Relaxed surfaces of ScAlO3 (Cmcm)

Miller indices refer to the conventional cell with roughly a = 2.9 Å, b = 9.3 Å, c = 7.0 Å. A slab's termination, or an adsorbate's site, needn't be the most stable one. Unless it was free, the lattice is the bulk crystal's, which may come from another functional.

A (011) slab (8 Al, 24 O and 8 Sc atoms), relaxed in r2SCAN:
40
Lattice="2.8658 0 0 0 11.5227 0 0 0 25.29" pbc="T T F"
O 1.339 1.186 7.541
O 2.76 10.15 7.59
O 2.313 4.342 7.9
Al 1.322 11.012 8.305
Sc 2.749 2.214 8.362
O 1.303 6.939 8.409
Al 0.865 5.225 8.498
Sc 2.761 8.419 8.683
O 2.826 0.419 9.603
O 1.352 9.566 9.62
O 1.4 2.808 9.996
O 0.127 5.191 10.243
O 2.846 7.841 10.944
Al 0.002 3.44 11.067
Sc 1.425 0.509 11.191
Sc 1.491 6.268 11.369
Al 1.411 9.162 11.395
O 2.855 10.368 11.757
O 0.004 1.846 12.046
O 1.463 4.224 12.194
O 2.85 6.334 13.061
O 1.443 8.713 13.21
O 1.458 0.191 13.498
Al 0.036 1.397 13.86
Sc 2.822 4.29 13.886
Sc 0.022 10.049 14.065
Al 1.445 7.118 14.188
O 1.466 2.717 14.311
O 1.32 5.367 15.012
O 0.047 7.75 15.26
O 0.095 0.993 15.635
O 1.487 10.139 15.653
Sc 1.551 2.14 16.572
O 0.144 3.62 16.846
Al 0.582 5.333 16.757
Sc 1.564 8.344 16.894
Al 0.126 11.069 16.95
O 2 6.216 17.355
O 1.553 0.408 17.665
O 0.108 9.372 17.715

A (132) slab (12 Al, 36 O and 12 Sc atoms), relaxed in r2SCAN:
60
Lattice="6.3248 0 0 -2.4292 8.0221 0 0 0 24.8233" pbc="T T F"
O -0.681 7.042 7.246
O 3.057 2.1 7.256
O 5.047 0.166 7.693
Sc 5.066 2.313 7.663
O 0.573 3.223 7.874
Sc 2.974 0.322 8.141
Al 2.433 3.622 8.066
O 4.31 4.129 8.07
Al -2.137 7.548 8.122
Sc -0.139 5.29 8.33
O 1.904 5.368 8.279
O 1.104 0.823 9.087
O 4.164 6.29 9.366
O 5.028 2.123 9.667
Al 0.569 2.548 9.758
O 2.372 3.061 9.822
Al 2.339 6.389 9.795
O 0.557 6.89 9.824
Sc 4.204 4.227 10.231
O -0.042 4.309 10.178
O 2.971 7.734 10.933
Sc -1.131 7.88 10.968
O 2.31 5.209 11.186
Al 4.78 1.373 11.405
O 0.473 1.847 11.508
O 2.936 0.969 11.597
Al 0.468 5.36 11.591
O -1.38 5.702 11.873
O 4.344 3.12 11.987
Sc 2.249 3.017 12.065
O 0.996 6.624 12.836
Sc 3.091 6.726 12.758
O 0.395 4.042 12.95
O 4.833 0.753 13.226
Al 4.871 4.384 13.233
O -1.459 7.897 13.315
Al 2.989 0.349 13.419
O 3.03 4.535 13.637
Sc 0.146 1.864 13.855
O 2.369 2.009 13.891
O -0.943 5.435 14.645
Sc 1.135 5.517 14.593
O 4.782 2.854 14.999
Al 3.001 3.355 15.028
O 2.968 6.683 15.002
Al -1.554 7.196 15.065
O 0.311 7.621 15.156
O 1.176 3.454 15.458
O 0.34 0.899 15.736
O 3.436 4.376 16.544
Sc -0.846 4.454 16.493
Sc 4.795 1.4 16.682
Al 1.152 2.196 16.702
O 1.03 5.615 16.753
Al 2.907 6.122 16.757
O -1.558 6.521 16.949
O 2.722 1.556 17.13
Sc 0.273 7.431 17.16
O -0.304 2.702 17.578
O 2.283 7.644 17.567

A (130) slab (10 Al, 30 O and 10 Sc atoms), relaxed in r2SCAN:
50
Lattice="6.3248 0 0 0 6.8321 0 0 0 24.3238" pbc="T T F"
O 6.247 1.708 7.315
Sc 4.177 1.708 7.594
O 2.338 0.374 7.821
O 2.338 3.042 7.821
Al 0.456 0.073 8.041
Al 0.456 3.344 8.041
O 4.893 3.733 8.158
O 4.893 6.515 8.158
O 0.998 5.124 8.264
Sc 3.179 5.124 8.308
Sc 2.217 1.708 9.579
O 4.302 1.708 9.604
O 0.411 0.405 9.877
O 0.411 3.011 9.877
Al 4.831 3.428 10.069
Al 4.831 6.82 10.069
O 2.967 3.848 10.263
O 2.967 6.4 10.263
Sc 1.192 5.124 10.485
O 5.423 5.124 10.544
Sc 0.269 1.708 11.703
O 2.353 1.708 11.654
O 4.796 0.406 11.969
O 4.796 3.01 11.969
Al 2.911 0 12.162
Al 2.911 3.416 12.162
O 1.025 3.822 12.355
O 1.025 6.426 12.355
Sc 5.552 5.124 12.621
O 3.468 5.124 12.669
O 0.398 1.708 13.779
Sc 4.629 1.708 13.839
O 2.855 0.432 14.061
O 2.855 2.984 14.061
Al 0.99 0.012 14.255
Al 0.99 3.404 14.255
O 5.41 3.821 14.447
O 5.41 6.427 14.447
O 1.519 5.124 14.72
Sc 3.604 5.124 14.745
Sc 2.642 1.708 16.015
O 4.823 1.708 16.06
O 0.928 0.317 16.165
O 0.928 3.099 16.165
Al 5.365 3.489 16.282
Al 5.365 6.76 16.282
O 3.483 3.79 16.503
O 3.483 6.458 16.503
Sc 1.644 5.124 16.73
O 5.899 5.124 17.008
